Relaxed structures: P63mc ZnO(0001)A on Pnma Ca3AsN(110)

8 cells of ZnO(0001)A on 1 of Ca3AsN(110), with [11-20] along [001]; the film is strained by +3.8% and +3.6% in the plane and −4.1% along its normal. The learned potential PET-MAD placed the film on the substrate, for up to three pairs of terminations. DFT then relaxed up to 6 Å on each side of the interface, with the rest of the substrate held and the rest of the film rigid, and the same atoms of each slab alone.

The interface (18 As, 54 Ca, 18 N, 72 O and 72 Zn atoms), relaxed in r2SCAN+rVV10:
234
Lattice="6.6993 0 0 0 11.616 0 0 0 60.48" pbc="T T F"
Ca 6.288 2.009 7.039
Ca 2.179 4.772 6.999
As 3.215 2.034 7.083
Ca 1.976 11.051 7.208
N 0.11 0.193 8.224
N 3.345 5.866 8.357
Ca 5.165 6.952 8.973
Ca 4.697 0.66 9.407
As 0.128 4.133 9.494
Ca 3.795 3.954 9.551
Ca 1.471 1.48 9.666
As 3.205 9.725 9.661
Ca 0.169 9.959 9.741
Ca 1.928 6.864 9.786
N 6.632 7.852 10.782
N 3.402 2.002 10.946
Ca 4.771 8.713 11.986
Ca 6.439 5.832 12.103
Ca 5.226 2.654 12.233
As 0.012 0.045 12.263
Ca 3.112 0.061 12.267
Ca 1.874 3.228 12.309
As 3.343 5.928 12.314
Ca 1.475 8.758 12.504
N 0 3.938 13.611
N 3.35 9.746 13.611
Ca 5.224 10.733 14.717
As 3.356 1.948 14.908
Ca 4.825 4.647 14.913
Ca 0.234 2.014 15.002
Ca 1.475 5.155 15.044
Ca 3.583 7.788 14.954
As 0.006 7.854 15.048
Ca 1.874 10.685 15.239
N 0 0.056 16.346
N 3.35 5.864 16.346
Ca 4.825 1.043 17.452
As 6.693 3.874 17.643
Ca 5.224 6.574 17.648
Ca 3.116 3.94 17.737
Ca 6.466 9.715 17.689
Ca 1.874 7.081 17.778
As 3.343 9.781 17.783
Ca 1.475 0.996 17.974
N 3.35 1.983 19.08
N 0 7.791 19.08
Ca 5.224 2.97 20.187
Ca 3.583 0.025 20.423
As 3.356 5.801 20.377
Ca 4.825 8.501 20.382
As 0.006 0.092 20.517
Ca 0.234 5.867 20.471
Ca 1.475 9.008 20.513
Ca 1.874 2.922 20.708
N 0 3.909 21.815
N 3.35 9.717 21.815
Ca 4.825 4.897 22.921
As 6.693 7.727 23.112
Ca 5.224 10.427 23.117
Ca 6.466 1.952 23.158
Ca 3.116 7.794 23.206
Ca 1.874 10.934 23.247
As 3.343 2.018 23.252
Ca 1.475 4.849 23.443
N 0 0.028 24.549
N 3.35 5.836 24.549
Ca 5.224 6.823 25.656
Ca 3.589 3.853 25.757
As 3.379 9.613 25.823
Ca 4.834 0.695 25.866
As 6.68 3.986 25.933
Ca 1.431 1.229 25.979
Ca 0.28 9.713 26.008
Ca 1.877 6.775 26.188
N 3.313 1.976 27.156
N 0.066 7.75 27.454
Ca 4.88 8.808 28.413
As 6.592 11.473 28.395
Ca 5.039 2.941 28.479
Ca 1.776 3.364 28.453
As 3.403 5.909 28.557
Ca 3.147 11.512 28.591
Ca 6.378 5.792 28.694
Ca 1.745 8.515 29.072
N 0.045 3.845 29.965
N 3.516 9.669 30.091
As 3.238 1.931 30.369
Ca 0.157 1.65 30.69
Ca 5.556 10.261 31.543
Ca 2.534 4.456 31.637
Zn 6.002 4.438 31.686
Zn 2.601 10.324 31.708
Zn 4.152 7.341 32.136
Zn 4.245 1.571 32.479
O 4.422 5.431 32.489
O 0.927 11.208 32.508
Zn 0.815 7.329 32.609
O 2.502 8.242 32.643
O 5.838 8.257 32.55
O 6.099 2.323 32.745
O 0.794 5.436 32.661
O 4.07 11.26 32.799
Zn 1.226 1.417 33.123
O 2.658 2.644 33.063
Zn 4.308 5.368 34.493
Zn 0.886 5.32 34.633
Zn 5.844 8.279 34.637
Zn 0.881 10.928 34.562
Zn 5.942 2.502 34.729
Zn 2.591 8.259 34.661
Zn 4.209 11.139 34.705
Zn 2.712 2.609 34.997
O 0.853 7.32 35.107
O 4.239 7.28 35.147
O 0.952 1.427 35.161
O 4.317 1.48 35.225
O 5.918 4.401 35.19
O 2.616 4.55 35.222
O 2.548 10.155 35.206
O 5.897 10.172 35.176
Zn 0.907 1.493 37.18
Zn 4.257 1.493 37.18
Zn 2.582 4.397 37.18
Zn 5.932 4.397 37.18
Zn 0.907 7.301 37.18
Zn 4.257 7.301 37.18
Zn 2.582 10.205 37.18
Zn 5.932 10.205 37.18
O 2.581 2.463 37.678
O 5.931 2.463 37.678
O 0.906 5.367 37.678
O 4.256 5.367 37.678
O 2.581 8.271 37.678
O 5.931 8.271 37.678
O 0.906 11.175 37.678
O 4.256 11.175 37.678
Zn 2.582 2.461 39.674
Zn 5.932 2.461 39.674
Zn 0.907 5.365 39.674
Zn 4.257 5.365 39.674
Zn 2.582 8.269 39.674
Zn 5.932 8.269 39.674
Zn 0.907 11.173 39.674
Zn 4.257 11.173 39.674
O 0.907 1.491 40.173
O 4.257 1.491 40.173
O 2.582 4.395 40.173
O 5.932 4.395 40.173
O 0.907 7.299 40.173
O 4.257 7.299 40.173
O 2.582 10.203 40.173
O 5.932 10.203 40.173
Zn 0.907 1.493 42.168
Zn 4.257 1.493 42.168
Zn 2.582 4.397 42.168
Zn 5.932 4.397 42.168
Zn 0.907 7.301 42.168
Zn 4.257 7.301 42.168
Zn 2.582 10.205 42.168
Zn 5.932 10.205 42.168
O 2.581 2.463 42.667
O 5.931 2.463 42.667
O 0.906 5.367 42.667
O 4.256 5.367 42.667
O 2.581 8.271 42.667
O 5.931 8.271 42.667
O 0.906 11.175 42.667
O 4.256 11.175 42.667
Zn 2.582 2.461 44.662
Zn 5.932 2.461 44.662
Zn 0.907 5.365 44.662
Zn 4.257 5.365 44.662
Zn 2.582 8.269 44.662
Zn 5.932 8.269 44.662
Zn 0.907 11.173 44.662
Zn 4.257 11.173 44.662
O 0.907 1.491 45.161
O 4.257 1.491 45.161
O 2.582 4.395 45.161
O 5.932 4.395 45.161
O 0.907 7.299 45.161
O 4.257 7.299 45.161
O 2.582 10.203 45.161
O 5.932 10.203 45.161
Zn 0.907 1.493 47.156
Zn 4.257 1.493 47.156
Zn 2.582 4.397 47.156
Zn 5.932 4.397 47.156
Zn 0.907 7.301 47.156
Zn 4.257 7.301 47.156
Zn 2.582 10.205 47.156
Zn 5.932 10.205 47.156
O 2.581 2.463 47.655
O 5.931 2.463 47.655
O 0.906 5.367 47.655
O 4.256 5.367 47.655
O 2.581 8.271 47.655
O 5.931 8.271 47.655
O 0.906 11.175 47.655
O 4.256 11.175 47.655
Zn 2.557 2.448 49.647
Zn 5.957 2.447 49.647
Zn 0.907 5.366 49.606
Zn 4.256 5.396 49.648
Zn 2.608 8.255 49.647
Zn 5.907 8.256 49.647
Zn 0.907 11.203 49.648
Zn 4.256 11.174 49.606
O 4.257 1.495 50.096
O 2.582 4.397 50.096
O 5.93 4.399 50.096
O 0.907 7.303 50.096
O 2.581 10.207 50.096
O 5.932 10.205 50.096
O 0.909 1.494 50.327
O 4.259 7.302 50.327
Zn 4.257 1.352 52.05
Zn 2.456 4.476 52.051
Zn 6.063 4.472 52.051
Zn 0.908 7.16 52.05
Zn 2.713 10.28 52.051
Zn 5.806 10.284 52.051
Zn 0.909 1.495 52.36
Zn 4.259 7.303 52.36
O 0.909 5.373 52.629
O 4.258 11.181 52.629
O 2.691 2.53 52.724
O 5.826 2.53 52.727
O 4.26 5.245 52.729
O 2.477 8.338 52.727
O 6.041 8.338 52.724
O 0.91 11.053 52.729
Zn 4.258 3.434 53.489
Zn 0.909 9.242 53.489

The strained slab of P63mc ZnO(0001)A alone (72 O and 72 Zn atoms), relaxed in r2SCAN+rVV10:
144
Lattice="6.6993 0 0 0 11.616 0 0 0 34.56" pbc="T T F"
Zn 0.924 1.487 6.799
Zn 4.235 1.487 6.799
Zn 5.929 4.423 6.799
Zn 0.885 7.295 6.799
Zn 4.274 7.295 6.799
Zn 2.58 10.231 6.799
O 2.579 2.361 6.989
O 5.929 2.467 6.956
O 0.812 5.425 6.989
O 4.347 5.424 6.989
O 5.929 8.169 6.989
O 2.58 8.275 6.956
O 0.997 11.232 6.989
O 4.161 11.233 6.989
Zn 2.579 2.519 8.931
Zn 0.952 5.34 8.93
Zn 4.205 5.34 8.929
Zn 5.928 8.327 8.931
Zn 0.855 11.148 8.929
Zn 4.302 11.148 8.93
Zn 5.929 2.464 9.065
Zn 2.579 8.272 9.064
O 0.899 1.498 9.481
O 4.259 1.498 9.481
O 2.579 4.399 9.525
O 5.928 4.394 9.48
O 0.909 7.306 9.481
O 4.249 7.306 9.481
O 2.579 10.202 9.48
O 5.928 10.207 9.525
Zn 0.904 1.491 11.478
Zn 4.254 1.491 11.478
Zn 2.579 4.395 11.478
Zn 5.929 4.395 11.478
Zn 0.904 7.299 11.478
Zn 4.254 7.299 11.478
Zn 2.579 10.203 11.478
Zn 5.929 10.203 11.478
O 2.578 2.462 11.977
O 5.928 2.462 11.977
O 0.903 5.366 11.977
O 4.253 5.366 11.977
O 2.578 8.27 11.977
O 5.928 8.27 11.977
O 0.903 11.174 11.977
O 4.253 11.174 11.977
Zn 2.579 2.46 13.973
Zn 5.928 2.46 13.973
Zn 0.904 5.364 13.973
Zn 4.254 5.364 13.973
Zn 2.579 8.268 13.973
Zn 5.928 8.268 13.973
Zn 0.904 11.172 13.973
Zn 4.254 11.172 13.973
O 0.904 1.49 14.472
O 4.254 1.49 14.472
O 2.579 4.394 14.472
O 5.929 4.394 14.472
O 0.904 7.298 14.472
O 4.254 7.298 14.472
O 2.579 10.202 14.472
O 5.929 10.202 14.472
Zn 0.904 1.491 16.467
Zn 4.254 1.491 16.467
Zn 2.579 4.395 16.467
Zn 5.929 4.395 16.467
Zn 0.904 7.299 16.467
Zn 4.254 7.299 16.467
Zn 2.579 10.203 16.467
Zn 5.929 10.203 16.467
O 2.578 2.462 16.965
O 5.928 2.462 16.965
O 0.903 5.366 16.965
O 4.253 5.366 16.965
O 2.578 8.27 16.965
O 5.928 8.27 16.965
O 0.903 11.174 16.965
O 4.253 11.174 16.965
Zn 2.579 2.46 18.961
Zn 5.928 2.46 18.961
Zn 0.904 5.364 18.961
Zn 4.254 5.364 18.961
Zn 2.579 8.268 18.961
Zn 5.928 8.268 18.961
Zn 0.904 11.172 18.961
Zn 4.254 11.172 18.961
O 0.904 1.49 19.46
O 4.254 1.49 19.46
O 2.579 4.394 19.46
O 5.929 4.394 19.46
O 0.904 7.298 19.46
O 4.254 7.298 19.46
O 2.579 10.202 19.46
O 5.929 10.202 19.46
Zn 0.904 1.491 21.455
Zn 4.254 1.491 21.455
Zn 2.579 4.395 21.455
Zn 5.929 4.395 21.455
Zn 0.904 7.299 21.455
Zn 4.254 7.299 21.455
Zn 2.579 10.203 21.455
Zn 5.929 10.203 21.455
O 2.578 2.462 21.953
O 5.928 2.462 21.953
O 0.903 5.366 21.953
O 4.253 5.366 21.953
O 2.578 8.27 21.953
O 5.928 8.27 21.953
O 0.903 11.174 21.953
O 4.253 11.174 21.953
Zn 2.554 2.446 23.946
Zn 5.954 2.445 23.946
Zn 0.903 5.365 23.904
Zn 4.253 5.394 23.946
Zn 2.604 8.253 23.946
Zn 5.904 8.254 23.946
Zn 0.903 11.202 23.946
Zn 4.253 11.173 23.904
O 4.254 1.493 24.394
O 2.579 4.396 24.394
O 5.927 4.397 24.395
O 0.904 7.301 24.394
O 2.578 10.205 24.395
O 5.929 10.204 24.394
O 0.906 1.493 24.626
O 4.255 7.301 24.626
Zn 4.254 1.351 26.349
Zn 2.453 4.474 26.349
Zn 6.06 4.471 26.35
Zn 0.905 7.159 26.349
Zn 2.71 10.279 26.35
Zn 5.803 10.282 26.349
Zn 0.906 1.493 26.658
Zn 4.255 7.301 26.658
O 0.905 5.371 26.927
O 4.255 11.179 26.927
O 2.688 2.528 27.022
O 5.823 2.528 27.025
O 4.257 5.243 27.027
O 2.474 8.336 27.025
O 6.038 8.336 27.022
O 0.907 11.051 27.027
Zn 4.255 3.432 27.788
Zn 0.905 9.24 27.788

The interface (18 As, 54 Ca, 18 N, 72 O and 72 Zn atoms), relaxed in r2SCAN+rVV10:
234
Lattice="6.6993 0 0 0 11.616 0 0 0 60.48" pbc="T T F"
Ca 2.893 4.902 6.804
As 3.323 2.11 7.276
Ca 6.506 2.101 7.356
Ca 4.428 11.029 7.438
N 6.348 0.128 8.373
N 3.537 5.907 8.534
Ca 5.572 6.505 9.203
Ca 1.729 1.141 9.708
Ca 0.223 9.886 9.719
Ca 3.531 3.939 9.797
As 0.072 3.805 9.94
Ca 2.235 7.082 9.943
As 3.271 9.95 9.937
Ca 5.044 0.95 10.088
N 0.052 7.795 10.902
N 3.346 2.026 11.234
Ca 4.846 8.756 12.154
Ca 6.552 5.821 12.325
Ca 3.079 0.074 12.542
Ca 5.183 2.758 12.536
Ca 1.874 3.228 12.542
As 3.343 5.928 12.547
As 0.003 11.6 12.493
Ca 1.475 8.758 12.737
N 0 3.938 13.844
N 3.35 9.746 13.844
Ca 5.224 10.733 14.95
As 3.356 1.948 15.141
Ca 4.825 4.647 15.146
Ca 0.234 2.014 15.235
Ca 3.583 7.788 15.187
Ca 1.475 5.155 15.276
As 0.006 7.854 15.281
Ca 1.874 10.685 15.472
N 0 0.056 16.578
N 3.35 5.864 16.578
Ca 4.825 1.043 17.685
As 6.693 3.874 17.876
Ca 5.224 6.574 17.88
Ca 6.466 9.715 17.922
Ca 3.116 3.94 17.97
Ca 1.874 7.081 18.011
As 3.343 9.781 18.016
Ca 1.475 0.996 18.206
N 3.35 1.983 19.313
N 0 7.791 19.313
Ca 5.224 2.97 20.419
As 3.356 5.801 20.61
Ca 4.825 8.501 20.615
Ca 3.583 0.025 20.656
Ca 0.234 5.867 20.704
Ca 1.475 9.008 20.746
As 0.006 0.092 20.75
Ca 1.874 2.922 20.941
N 0 3.909 22.047
N 3.35 9.717 22.047
Ca 4.825 4.897 23.154
As 6.693 7.727 23.345
Ca 5.224 10.427 23.35
Ca 6.466 1.952 23.391
Ca 3.116 7.794 23.439
As 3.343 2.018 23.485
Ca 1.874 10.934 23.48
Ca 1.475 4.849 23.676
N 0 0.028 24.782
N 3.35 5.836 24.782
Ca 5.224 6.823 25.889
Ca 4.805 0.667 26.043
Ca 3.645 3.864 26.013
As 3.353 9.636 26.067
Ca 1.457 1.224 26.215
As 0.026 3.974 26.162
Ca 0.228 9.714 26.254
Ca 1.858 6.793 26.415
N 3.378 1.948 27.383
N 6.674 7.743 27.677
Ca 5.367 2.669 28.651
Ca 1.984 3.466 28.679
As 3.379 6.028 28.749
Ca 4.757 8.718 28.696
As 6.651 11.426 28.712
Ca 3.132 11.541 28.843
Ca 6.328 5.728 28.896
Ca 1.512 8.614 29.294
N 0.201 3.817 30.176
As 3.549 2.062 30.538
N 3.298 9.594 30.465
Ca 0.75 1.654 31.043
Ca 5.101 10.732 31.731
Zn 5.863 4.224 31.796
Ca 2.129 4.741 31.811
Zn 3.533 7.979 31.914
Zn 2.191 10.437 32.01
O 3.566 6.178 32.641
O 0.204 5.7 32.738
Zn 0.09 7.59 32.709
O 0.354 11.61 32.714
O 1.706 8.677 32.808
O 5.265 8.723 32.773
Zn 3.503 1.853 32.87
O 1.711 2.761 33.05
O 5.267 2.839 33.097
O 3.477 11.518 33.053
Zn 0.108 1.729 33.612
Zn 3.587 5.951 34.554
Zn 0.244 10.947 34.567
Zn 0.201 5.741 34.762
Zn 1.906 8.595 34.792
Zn 5.151 8.652 34.767
Zn 1.926 3.092 35.019
Zn 3.546 11.518 34.965
Zn 5.093 3.13 35.07
O 0.171 7.719 35.299
O 3.526 1.933 35.368
O 1.943 4.99 35.357
O 5.171 5.017 35.388
O 3.546 7.77 35.389
O 1.89 10.523 35.406
O 5.253 10.575 35.375
O 0.162 2.202 35.461
Zn 0.194 1.955 37.372
Zn 3.543 1.955 37.372
Zn 1.869 4.859 37.372
Zn 5.218 4.859 37.372
Zn 0.194 7.763 37.372
Zn 3.543 7.763 37.372
Zn 1.869 10.667 37.372
Zn 5.218 10.667 37.372
O 0.193 0.021 37.871
O 3.542 0.021 37.871
O 1.868 2.925 37.871
O 5.217 2.925 37.871
O 0.193 5.829 37.871
O 3.542 5.829 37.871
O 1.868 8.733 37.871
O 5.217 8.733 37.871
Zn 0.193 0.019 39.866
Zn 3.543 0.019 39.866
Zn 1.868 2.923 39.866
Zn 5.218 2.923 39.866
Zn 0.193 5.827 39.866
Zn 3.543 5.827 39.866
Zn 1.868 8.731 39.866
Zn 5.218 8.731 39.866
O 0.194 1.953 40.366
O 3.543 1.953 40.366
O 1.869 4.857 40.366
O 5.218 4.857 40.366
O 0.194 7.761 40.366
O 3.543 7.761 40.366
O 1.869 10.665 40.366
O 5.218 10.665 40.366
Zn 0.194 1.955 42.36
Zn 3.543 1.955 42.36
Zn 1.869 4.859 42.36
Zn 5.218 4.859 42.36
Zn 0.194 7.763 42.36
Zn 3.543 7.763 42.36
Zn 1.869 10.667 42.36
Zn 5.218 10.667 42.36
O 0.193 0.021 42.859
O 3.542 0.021 42.859
O 1.868 2.925 42.859
O 5.217 2.925 42.859
O 0.193 5.829 42.859
O 3.542 5.829 42.859
O 1.868 8.733 42.859
O 5.217 8.733 42.859
Zn 0.193 0.019 44.855
Zn 3.543 0.019 44.855
Zn 1.868 2.923 44.855
Zn 5.218 2.923 44.855
Zn 0.193 5.827 44.855
Zn 3.543 5.827 44.855
Zn 1.868 8.731 44.855
Zn 5.218 8.731 44.855
O 0.194 1.953 45.354
O 3.543 1.953 45.354
O 1.869 4.857 45.354
O 5.218 4.857 45.354
O 0.194 7.761 45.354
O 3.543 7.761 45.354
O 1.869 10.665 45.354
O 5.218 10.665 45.354
Zn 0.194 1.955 47.349
Zn 3.543 1.955 47.349
Zn 1.869 4.859 47.349
Zn 5.218 4.859 47.349
Zn 0.194 7.763 47.349
Zn 3.543 7.763 47.349
Zn 1.869 10.667 47.349
Zn 5.218 10.667 47.349
O 0.193 0.021 47.847
O 3.542 0.021 47.847
O 1.868 2.925 47.847
O 5.217 2.925 47.847
O 0.193 5.829 47.847
O 3.542 5.829 47.847
O 1.868 8.733 47.847
O 5.217 8.733 47.847
Zn 0.193 0.049 49.84
Zn 3.543 0.02 49.798
Zn 1.843 2.909 49.839
Zn 5.244 2.909 49.84
Zn 0.193 5.828 49.798
Zn 3.543 5.857 49.84
Zn 1.894 8.717 49.84
Zn 5.193 8.717 49.839
O 3.543 1.956 50.288
O 1.869 4.859 50.288
O 5.217 4.86 50.288
O 0.194 7.765 50.288
O 1.867 10.668 50.288
O 5.218 10.667 50.288
O 0.195 1.956 50.519
O 3.545 7.764 50.519
Zn 3.544 1.814 52.243
Zn 1.743 4.938 52.243
Zn 5.349 4.934 52.243
Zn 0.194 7.622 52.243
Zn 2 10.742 52.243
Zn 5.092 10.745 52.243
Zn 0.195 1.956 52.552
Zn 3.545 7.764 52.552
O 3.545 0.027 52.821
O 0.195 5.835 52.821
O 1.978 2.991 52.916
O 5.113 2.991 52.919
O 3.546 5.707 52.921
O 1.763 8.799 52.919
O 5.327 8.799 52.916
O 0.197 11.515 52.921
Zn 3.545 3.896 53.682
Zn 0.195 9.704 53.682

The interface (18 As, 54 Ca, 18 N, 72 O and 72 Zn atoms), relaxed in r2SCAN+rVV10:
234
Lattice="6.6993 0 0 0 11.616 0 0 0 60.48" pbc="T T F"
Ca 2.893 4.902 7
As 3.323 2.11 7.471
Ca 6.506 2.101 7.552
Ca 4.428 11.029 7.634
N 6.348 0.128 8.569
N 3.537 5.907 8.729
Ca 5.572 6.505 9.399
Ca 1.729 1.141 9.904
Ca 0.223 9.886 9.915
Ca 3.531 3.939 9.993
As 0.072 3.805 10.136
Ca 2.235 7.082 10.139
As 3.271 9.95 10.133
Ca 5.044 0.95 10.284
N 0.052 7.795 11.098
N 3.346 2.026 11.43
Ca 4.846 8.756 12.35
Ca 6.552 5.821 12.52
Ca 3.079 0.074 12.738
Ca 5.183 2.758 12.732
Ca 1.874 3.228 12.738
As 3.343 5.928 12.743
As 0.003 11.6 12.689
Ca 1.475 8.758 12.933
N 0 3.938 14.04
N 3.35 9.746 14.04
Ca 5.224 10.733 15.146
As 3.356 1.948 15.337
Ca 4.825 4.647 15.342
Ca 0.234 2.014 15.431
Ca 3.583 7.788 15.383
Ca 1.475 5.155 15.472
As 0.006 7.854 15.477
Ca 1.874 10.685 15.668
N 0 0.056 16.774
N 3.35 5.864 16.774
Ca 4.825 1.043 17.881
As 6.693 3.874 18.071
Ca 5.224 6.574 18.076
Ca 6.466 9.715 18.118
Ca 3.116 3.94 18.166
Ca 1.874 7.081 18.207
As 3.343 9.781 18.212
Ca 1.475 0.996 18.402
N 3.35 1.983 19.509
N 0 7.791 19.509
Ca 5.224 2.97 20.615
As 3.356 5.801 20.806
Ca 4.825 8.501 20.811
Ca 3.583 0.025 20.852
As 0.006 0.092 20.946
Ca 0.234 5.867 20.9
Ca 1.475 9.008 20.941
Ca 1.874 2.922 21.137
N 0 3.909 22.243
N 3.35 9.717 22.243
Ca 4.825 4.897 23.35
As 6.693 7.727 23.541
Ca 5.224 10.427 23.545
Ca 6.466 1.952 23.587
Ca 3.116 7.794 23.635
As 3.343 2.018 23.681
Ca 1.874 10.934 23.676
Ca 1.475 4.849 23.872
N 0 0.028 24.978
N 3.35 5.836 24.978
Ca 5.224 6.823 26.085
Ca 3.65 3.87 26.208
Ca 0.239 9.704 26.309
As 3.355 9.69 26.258
Ca 4.923 0.774 26.37
Ca 1.558 1.17 26.385
As 0.016 3.932 26.381
Ca 1.828 6.737 26.572
N 3.369 2.041 27.714
N 0 7.794 27.753
Ca 1.743 3.397 28.802
As 3.56 5.883 28.771
Ca 4.84 8.862 28.755
As 0.03 11.512 28.832
Ca 4.994 3.035 29.068
Ca 3.203 0.225 29.232
Ca 1.561 8.808 29.182
Ca 6.45 6.081 29.398
N 3.441 9.76 30.452
N 0.374 4.018 30.704
O 4.606 1.376 30.894
O 0.966 7.485 30.938
Ca 0.147 1.656 31.15
As 3.058 2.419 31.213
Ca 2.254 5.64 31.327
Zn 2.567 9.104 31.893
Ca 4.854 10.803 31.907
Zn 6.683 4.187 32.644
Zn 0.407 7.655 32.733
O 0.16 0.355 33.137
Zn 2.113 1.296 33.224
Zn 3.457 3.818 33.215
O 3.299 5.805 33.422
O 5.481 8.852 33.43
O 6.516 5.999 33.528
Zn 4.769 6.963 33.475
O 1.745 8.896 33.557
O 3.69 0.226 33.679
O 1.591 3.175 33.721
O 5.255 3.24 33.722
Zn 5.275 1.345 33.844
Zn 0.33 10.197 33.853
Zn 0.078 6.03 35.502
Zn 3.297 5.959 35.504
Zn 5.136 8.909 35.521
Zn 3.463 0.121 35.629
Zn 1.712 3.17 35.639
Zn 1.964 8.811 35.575
Zn 5.163 3.323 35.715
O 0.182 9.92 35.931
Zn 0.17 0.279 36.023
O 5.182 1.241 36.024
O 5.025 6.979 35.955
O 1.849 1.191 36.086
O 3.42 4.097 36.103
O 1.724 6.966 36.084
O 3.523 9.848 36.105
O 0.121 4.185 36.167
Zn 1.793 1.206 38.102
Zn 5.142 1.206 38.102
Zn 0.118 4.11 38.102
Zn 3.467 4.11 38.102
Zn 1.793 7.014 38.102
Zn 5.142 7.014 38.102
Zn 0.118 9.918 38.102
Zn 3.467 9.918 38.102
O 0.117 0.235 38.6
O 3.467 0.235 38.6
O 1.792 3.139 38.6
O 5.141 3.139 38.6
O 0.117 6.043 38.6
O 3.467 6.043 38.6
O 1.792 8.947 38.6
O 5.141 8.947 38.6
Zn 0.118 0.237 40.596
Zn 3.467 0.237 40.596
Zn 1.792 3.141 40.596
Zn 5.142 3.141 40.596
Zn 0.118 6.045 40.596
Zn 3.467 6.045 40.596
Zn 1.792 8.949 40.596
Zn 5.142 8.949 40.596
O 1.793 1.207 41.095
O 5.142 1.207 41.095
O 0.118 4.111 41.095
O 3.467 4.111 41.095
O 1.793 7.015 41.095
O 5.142 7.015 41.095
O 0.118 9.919 41.095
O 3.467 9.919 41.095
Zn 1.793 1.206 43.09
Zn 5.142 1.206 43.09
Zn 0.118 4.11 43.09
Zn 3.467 4.11 43.09
Zn 1.793 7.014 43.09
Zn 5.142 7.014 43.09
Zn 0.118 9.918 43.09
Zn 3.467 9.918 43.09
O 0.117 0.235 43.589
O 3.467 0.235 43.589
O 1.792 3.139 43.589
O 5.141 3.139 43.589
O 0.117 6.043 43.589
O 3.467 6.043 43.589
O 1.792 8.947 43.589
O 5.141 8.947 43.589
Zn 0.118 0.237 45.584
Zn 3.467 0.237 45.584
Zn 1.792 3.141 45.584
Zn 5.142 3.141 45.584
Zn 0.118 6.045 45.584
Zn 3.467 6.045 45.584
Zn 1.792 8.949 45.584
Zn 5.142 8.949 45.584
O 1.793 1.207 46.084
O 5.142 1.207 46.084
O 0.118 4.111 46.084
O 3.467 4.111 46.084
O 1.793 7.015 46.084
O 5.142 7.015 46.084
O 0.118 9.919 46.084
O 3.467 9.919 46.084
Zn 1.793 1.206 48.078
Zn 5.142 1.206 48.078
Zn 0.118 4.11 48.078
Zn 3.467 4.11 48.078
Zn 1.793 7.014 48.078
Zn 5.142 7.014 48.078
Zn 0.118 9.918 48.078
Zn 3.467 9.918 48.078
O 0.117 0.235 48.577
O 3.467 0.235 48.577
O 1.792 3.139 48.577
O 5.141 3.139 48.577
O 0.117 6.043 48.577
O 3.467 6.043 48.577
O 1.792 8.947 48.577
O 5.141 8.947 48.577
Zn 0.118 0.207 50.557
Zn 3.467 0.236 50.556
Zn 1.818 3.155 50.558
Zn 5.117 3.154 50.557
Zn 0.118 6.045 50.556
Zn 3.468 6.015 50.557
Zn 1.767 8.962 50.557
Zn 5.168 8.963 50.558
O 1.809 1.195 51.093
O 5.128 1.195 51.094
O 0.117 4.126 51.091
O 3.469 4.108 51.054
O 1.779 7.003 51.094
O 5.158 7.003 51.093
O 0.119 9.916 51.054
O 3.467 9.934 51.091
Zn 1.51 1.37 53.03
Zn 5.429 1.366 53.029
Zn 0.115 3.778 53.027
Zn 2.079 7.174 53.029
Zn 4.86 7.178 53.03
Zn 3.465 9.586 53.027
Zn 3.469 4.109 53.105
Zn 0.119 9.917 53.105
O 0.121 0.201 53.507
O 1.823 3.157 53.508
O 5.111 3.152 53.508
O 3.471 6.009 53.507
O 1.761 8.96 53.508
O 5.172 8.965 53.508
